Relaxed crystal structures

CuBS2 (P21/c), relaxed in r2SCAN:
{"group": "P2_1/c", "cell": {"a": 6.389, "b": 5.901, "c": 6.263, "beta": 89.5}, "sites": [["Cu", "4e", 0.6629, 0.2839, 0.489], ["B", "4e", 0.1447, 0.2035, 0.2331], ["S", "4e", 0.3141, 0.2974, 0.4673], ["S", "4e", 0.8916, 0.3707, 0.2129]]}

Cu2B2S3 (C2/m), relaxed in r2SCAN:
{"group": "C2/m", "cell": {"a": 5.719, "b": 9.905, "c": 8.212, "beta": 114.01}, "sites": [["Cu", "4i", 0.1034, 0, 0.192], ["Cu", "4h", 0, 0.298, 0.5], ["B", "8j", 0.0676, 0.3387, 0.1139], ["S", "4i", 0.7466, 0, 0.2309], ["S", "8j", 0.3116, 0.1902, 0.2134]]}

Cu2B2S3 (C2/m), relaxed in r2SCAN:
{"group": "C2/m", "cell": {"a": 5.719, "b": 9.905, "c": 7.87, "beta": 107.59}, "sites": [["Cu", "4i", 0.0886, 0, 0.192], ["Cu", "4h", 0, 0.202, 0.5], ["B", "8j", 0.0463, 0.3387, 0.1139], ["S", "4i", 0.4843, 0, 0.2309], ["S", "8j", -0.0982, 0.1902, 0.2134]]}

CuB6S3 (R-3), relaxed in r2SCAN:
{"group": "R-3", "cell": {"a": 9.092, "c": 10.084}, "sites": [["Cu", "6c", 0, 0, 0.3788], ["B", "18f", 0.8761, 0.8928, 0.1336], ["B", "18f", 0.9544, 0.7953, 0.032], ["S", "18f", 0.7684, 0.7663, 0.2896]]}

Cu4B4S7 (C2), relaxed in r2SCAN:
{"group": "C2", "cell": {"a": 9.685, "b": 5.512, "c": 9.936, "beta": 129.31}, "sites": [["Cu", "4c", 0.962, 0.02, 0.1595], ["Cu", "4c", 0.137, -0.0161, 0.496], ["B", "4c", 0.096, 0.5308, 0.1118], ["B", "4c", 0.8782, 0.4989, 0.2835], ["S", "4c", 1.0602, 0.657, 0.287], ["S", "4c", 0.214, 0.233, 0.2589], ["S", "4c", 0.2475, 0.7614, 0.1075], ["S", "2b", 0, 0.3206, 0.5]]}

Cu2B3S4 (C2/m), relaxed in r2SCAN:
{"group": "C2/m", "cell": {"a": 10.943, "b": 6.353, "c": 7.72, "beta": 115.27}, "sites": [["Cu", "4i", 0.1415, 0, 0.44], ["Cu", "4h", 0, 0.3021, 0.5], ["B", "4i", 0.5349, 0, 0.1229], ["B", "8j", 0.2928, 0.2455, 0.1226], ["S", "4i", 0.2655, 0, 0.2568], ["S", "8j", 0.4879, 0.2567, 0.2107], ["S", "4i", 0.7408, 0, 0.2352]]}
